Relaxed point defects in CuC2N3 (Cmcm)

Each is one defect in a periodic cell, named by the atoms that it adds and removes. Nearby atoms may have rearranged, and its site needn't be the most stable one. Unless it was free, the lattice is the bulk crystal's, which may come from another functional.

B in place of one C atom (BC35Cu18N54, charge -1), loosely relaxed in r2SCAN+rVV10:
108
Lattice="5.0557 -8.6858 0 -5.0557 -8.6858 0 0 0 -15.6106" pbc="T T T"
Cu -0.001 -11.608 -15.561
Cu -1.807 -8.608 -15.609
Cu 0.001 -5.798 -15.607
Cu -3.663 -6.352 -15.366
Cu 3.664 -6.352 -15.366
N 0.002 -16.292 -14.394
N -1.741 -13.79 -13.968
N 1.743 -13.789 -13.968
N -3.389 -10.831 -13.97
N 3.388 -10.831 -13.971
N 0.001 -5.069 -13.966
N -0.002 -10.878 -13.926
N -1.714 -7.952 -13.936
N 1.715 -7.953 -13.938
B -0.003 -16.119 -13.105
C -1.741 -13.382 -12.867
C 1.739 -13.38 -12.868
C -3.379 -10.475 -12.853
C 3.375 -10.476 -12.855
C -0.002 -4.696 -12.856
C -0.003 -10.499 -12.819
C -1.685 -7.589 -12.823
C 1.68 -7.59 -12.825
N -0.01 -15.729 -11.818
N -1.762 -12.786 -11.717
N 1.751 -12.784 -11.718
N -3.369 -9.911 -11.7
N -0.005 -9.92 -11.67
N 3.359 -9.912 -11.701
N -1.651 -7.018 -11.674
N 1.635 -7.019 -11.676
N -0.005 -4.121 -11.707
C -0.004 -16.216 -10.661
C -1.702 -13.377 -10.577
C 1.697 -13.376 -10.578
C -3.369 -10.491 -10.556
C 3.365 -10.492 -10.557
C -0.002 -4.696 -10.56
C -0.002 -10.507 -10.527
C -1.678 -7.595 -10.528
C 1.672 -7.595 -10.53
N -0.001 -16.581 -9.539
N -1.666 -13.762 -9.469
N 1.663 -13.763 -9.47
N -3.365 -10.87 -9.447
N 0 -10.888 -9.419
N 3.364 -10.871 -9.447
N -1.688 -7.965 -9.416
N 1.686 -7.965 -9.419
N -0.001 -5.066 -9.448
Cu 0 -17.22 -7.872
Cu -1.605 -14.498 -7.83
Cu 1.602 -14.499 -7.828
Cu 0 -11.58 -7.765
Cu -1.729 -8.661 -7.762
Cu 1.729 -8.66 -7.762
Cu -0.001 -5.795 -7.806
Cu -1.675 -2.897 -7.8
Cu 1.676 -2.896 -7.8
N 0 -0.626 -6.259
N -3.383 -6.47 -6.151
N 0 -6.505 -6.157
N 3.382 -6.468 -6.154
N -1.692 -3.622 -6.157
N 1.694 -3.622 -6.16
N 0.001 -12.291 -6.12
N -1.711 -9.391 -6.128
N 1.712 -9.391 -6.127
C 0.002 -1.065 -5.172
C 0.002 -12.663 -5.009
C -1.699 -9.769 -5.019
C 1.703 -9.769 -5.018
C 0.002 -6.88 -5.047
C -3.365 -6.821 -5.029
C 3.368 -6.82 -5.033
C -1.691 -3.991 -5.045
C 1.696 -3.991 -5.047
N 0.005 -1.712 -4.063
N 0.005 -13.245 -3.866
N -1.677 -10.351 -3.874
N 1.687 -10.351 -3.874
N 0.005 -7.459 -3.901
N -3.348 -7.402 -3.889
N 3.358 -7.401 -3.893
N -1.69 -4.567 -3.898
N 1.702 -4.567 -3.9
C 0.002 -1.19 -2.886
C 0.002 -6.879 -2.754
C 1.694 -3.989 -2.751
C 0.002 -12.68 -2.711
C -1.707 -9.765 -2.729
C 1.712 -9.765 -2.729
C -3.361 -6.886 -2.707
C 3.366 -6.886 -2.709
C -1.689 -3.989 -2.748
N 0.001 -0.895 -1.753
N -0.001 -12.305 -1.602
N -1.727 -9.385 -1.622
N 1.729 -9.385 -1.621
N -3.372 -6.612 -1.565
N 3.375 -6.614 -1.567
N 0.001 -6.501 -1.646
N -1.68 -3.605 -1.642
N 1.682 -3.605 -1.645
Cu 0.002 -0.058 -0.176
Cu -3.412 -11.505 -0.025
Cu 3.411 -11.504 -0.025
Cu 1.808 -8.607 0.001

B in place of one C atom (BC35Cu18N54, charge +1, atomic moments summing to 1.8 μB), loosely relaxed in r2SCAN+rVV10:
108
Lattice="5.0557 -8.6858 0 -5.0557 -8.6858 0 0 0 -15.6106" pbc="T T T"
Cu -0.012 -11.492 -15.497
Cu -1.789 -8.742 -15.484
Cu 1.638 -8.74 -15.522
Cu 1.537 -14.716 -15.428
Cu 3.583 -6.168 -15.405
N 0.076 -15.939 -14.729
N -3.496 -10.756 -13.992
N 3.407 -10.79 -14.025
N -0.002 -5.106 -13.992
N -1.802 -13.779 -13.937
N 1.836 -13.683 -13.937
N -1.818 -7.957 -13.864
N 1.728 -7.969 -13.901
N -0.019 -10.786 -13.847
B 0.07 -16.006 -13.385
C -3.41 -10.473 -12.855
C 3.383 -10.468 -12.897
C 0.013 -4.732 -12.881
C -1.709 -13.403 -12.827
C 1.752 -13.331 -12.819
C 1.725 -7.607 -12.784
C -0.009 -10.451 -12.722
C -1.756 -7.598 -12.748
N 0.055 -15.956 -12.083
N -1.607 -12.84 -11.685
N 1.665 -12.782 -11.67
N -3.283 -9.974 -11.684
N 3.34 -9.936 -11.734
N 0.03 -4.15 -11.736
N 0.006 -9.907 -11.562
N -1.702 -7.03 -11.601
N 1.735 -7.036 -11.636
C 0.032 -16.342 -10.886
C 3.365 -10.517 -10.591
C 0.018 -4.715 -10.581
C -1.664 -13.401 -10.529
C 1.696 -13.36 -10.522
C -3.338 -10.558 -10.545
C -1.709 -7.615 -10.455
C 1.735 -7.618 -10.489
C 0 -10.496 -10.421
N 0.013 -16.64 -9.748
N 3.373 -10.888 -9.479
N 0.01 -5.07 -9.464
N -1.676 -13.764 -9.416
N 1.688 -13.741 -9.416
N -3.356 -10.933 -9.434
N 1.738 -7.997 -9.381
N -0.004 -10.881 -9.313
N -1.708 -7.998 -9.348
Cu -0.021 -17.319 -8.073
Cu -1.686 -14.452 -7.761
Cu 1.674 -14.439 -7.763
Cu 1.732 -8.757 -7.75
Cu -0.002 -5.797 -7.821
Cu 1.728 -2.971 -7.79
Cu -1.7 -2.937 -7.84
Cu -0.005 -11.577 -7.657
Cu -1.729 -8.768 -7.725
N -0.022 -0.648 -6.408
N -0.006 -6.523 -6.178
N -1.715 -3.652 -6.193
N -1.733 -9.449 -6.064
N 1.714 -9.447 -6.091
N -3.393 -6.476 -6.12
N 3.367 -6.474 -6.113
N 1.695 -3.676 -6.144
N -0.017 -12.307 -6.013
C -0.024 -1.057 -5.31
C -0.012 -6.906 -5.071
C -1.705 -4.011 -5.077
C 1.695 -9.809 -4.977
C 3.353 -6.858 -5.007
C -3.383 -6.847 -5.011
C 1.691 -4.034 -5.028
C -0.015 -12.677 -4.901
C -1.714 -9.807 -4.949
N -0.034 -1.663 -4.177
N -0.017 -7.489 -3.925
N 3.323 -7.452 -3.869
N -3.359 -7.423 -3.862
N -1.695 -4.576 -3.924
N 1.694 -4.597 -3.874
N -0.012 -13.254 -3.751
N -1.696 -10.369 -3.794
N 1.68 -10.377 -3.825
C 0.017 -1.147 -3.006
C -0.023 -6.913 -2.778
C -1.689 -3.994 -2.778
C 1.663 -9.805 -2.678
C -3.359 -6.871 -2.71
C 3.338 -6.93 -2.704
C 1.652 -4.006 -2.734
C -0.015 -12.68 -2.602
C -1.716 -9.794 -2.648
N 0.063 -0.857 -1.869
N -0.03 -6.539 -1.667
N -1.677 -3.613 -1.67
N 1.645 -9.444 -1.562
N 3.319 -6.611 -1.574
N -3.328 -6.523 -1.589
N 1.611 -3.608 -1.632
N -0.015 -12.305 -1.49
N -1.734 -9.428 -1.534
Cu -4.864 -8.622 -0.311
Cu -1.633 -2.826 -0.057
Cu -0.006 -5.79 -0.041
Cu 1.514 -2.773 -0.038

B in place of one C atom (BC35Cu18N54, atomic moments summing to 0.9 μB), loosely relaxed in r2SCAN+rVV10:
108
Lattice="5.0557 -8.6858 0 -5.0557 -8.6858 0 0 0 -15.6106" pbc="T T T"
Cu -0.033 -11.51 -15.48
Cu -1.747 -8.696 -15.504
Cu 1.67 -8.689 -15.542
Cu 3.526 -6.18 -15.407
Cu -3.509 -6.136 -15.433
N 0.02 -16.011 -14.698
N 1.838 -13.727 -13.962
N -3.452 -10.784 -13.963
N 3.416 -10.806 -14.014
N -0.002 -5.127 -13.967
N -1.821 -13.762 -13.938
N -1.77 -7.964 -13.862
N 1.733 -7.974 -13.895
N -0.011 -10.802 -13.836
B 0.03 -16.052 -13.366
C 1.769 -13.345 -12.854
C 3.39 -10.476 -12.889
C 0.008 -4.738 -12.862
C -1.743 -13.374 -12.833
C -3.387 -10.476 -12.833
C 1.726 -7.608 -12.78
C 0 -10.46 -12.715
C -1.727 -7.601 -12.748
N 0.043 -15.874 -12.059
N -1.669 -12.799 -11.686
N 1.709 -12.773 -11.704
N -3.299 -9.955 -11.665
N 3.352 -9.935 -11.727
N 0.02 -4.149 -11.72
N 0.015 -9.911 -11.554
N -1.685 -7.03 -11.6
N 1.725 -7.032 -11.633
C 0.028 -16.303 -10.877
C 1.681 -13.367 -10.564
C 3.363 -10.523 -10.587
C 0.014 -4.712 -10.565
C -1.661 -13.388 -10.542
C -3.336 -10.547 -10.529
C -1.701 -7.611 -10.454
C 1.731 -7.612 -10.486
C 0.006 -10.509 -10.417
N 0.018 -16.622 -9.744
N 1.645 -13.76 -9.461
N 3.362 -10.906 -9.479
N -1.639 -13.775 -9.437
N -3.347 -10.935 -9.422
N 1.732 -7.99 -9.378
N 0.011 -5.067 -9.448
N 0.001 -10.903 -9.313
N -1.705 -7.991 -9.346
Cu 0.003 -17.23 -8.053
Cu -1.587 -14.476 -7.783
Cu 1.588 -14.479 -7.814
Cu -3.323 -11.654 -7.776
Cu 0.001 -5.783 -7.799
Cu -1.727 -2.975 -7.849
Cu -0.01 -11.619 -7.662
Cu -1.745 -8.741 -7.716
Cu 1.745 -8.736 -7.746
N -0.008 -0.609 -6.411
N -3.414 -6.478 -6.153
N -0.002 -6.519 -6.16
N -1.716 -3.658 -6.191
N -1.735 -9.446 -6.066
N 1.715 -9.438 -6.092
N 3.397 -6.477 -6.13
N 1.699 -3.68 -6.133
N -0.011 -12.314 -6.009
C -0.015 -1.037 -5.318
C -0.005 -6.902 -5.053
C -1.705 -4.014 -5.074
C -1.722 -9.803 -4.951
C 1.696 -9.801 -4.978
C -3.392 -6.851 -5.043
C 3.373 -6.857 -5.022
C 1.694 -4.031 -5.015
C -0.009 -12.677 -4.896
N -0.026 -1.663 -4.196
N -0.009 -7.486 -3.908
N 3.347 -7.452 -3.885
N -3.371 -7.437 -3.902
N -1.694 -4.577 -3.92
N 1.693 -4.591 -3.86
N -1.708 -10.366 -3.796
N 1.676 -10.369 -3.826
N -0.006 -13.248 -3.745
C -0.009 -1.155 -3.017
C -0.013 -6.909 -2.76
C -1.685 -3.99 -2.776
C -1.719 -9.778 -2.655
C 1.672 -9.786 -2.682
C -3.352 -6.895 -2.739
C 3.336 -6.918 -2.719
C 1.664 -3.995 -2.72
C -0.013 -12.666 -2.599
N 0.006 -0.87 -1.879
N -1.672 -3.601 -1.671
N 1.663 -9.41 -1.572
N -3.321 -6.563 -1.614
N 3.311 -6.596 -1.591
N -0.016 -6.536 -1.65
N 1.633 -3.592 -1.621
N -0.019 -12.277 -1.493
N -1.726 -9.398 -1.546
Cu -5.015 -8.649 -0.318
Cu -1.628 -2.822 -0.052
Cu -0.024 -5.823 -0.008
Cu 1.558 -2.811 -0.003
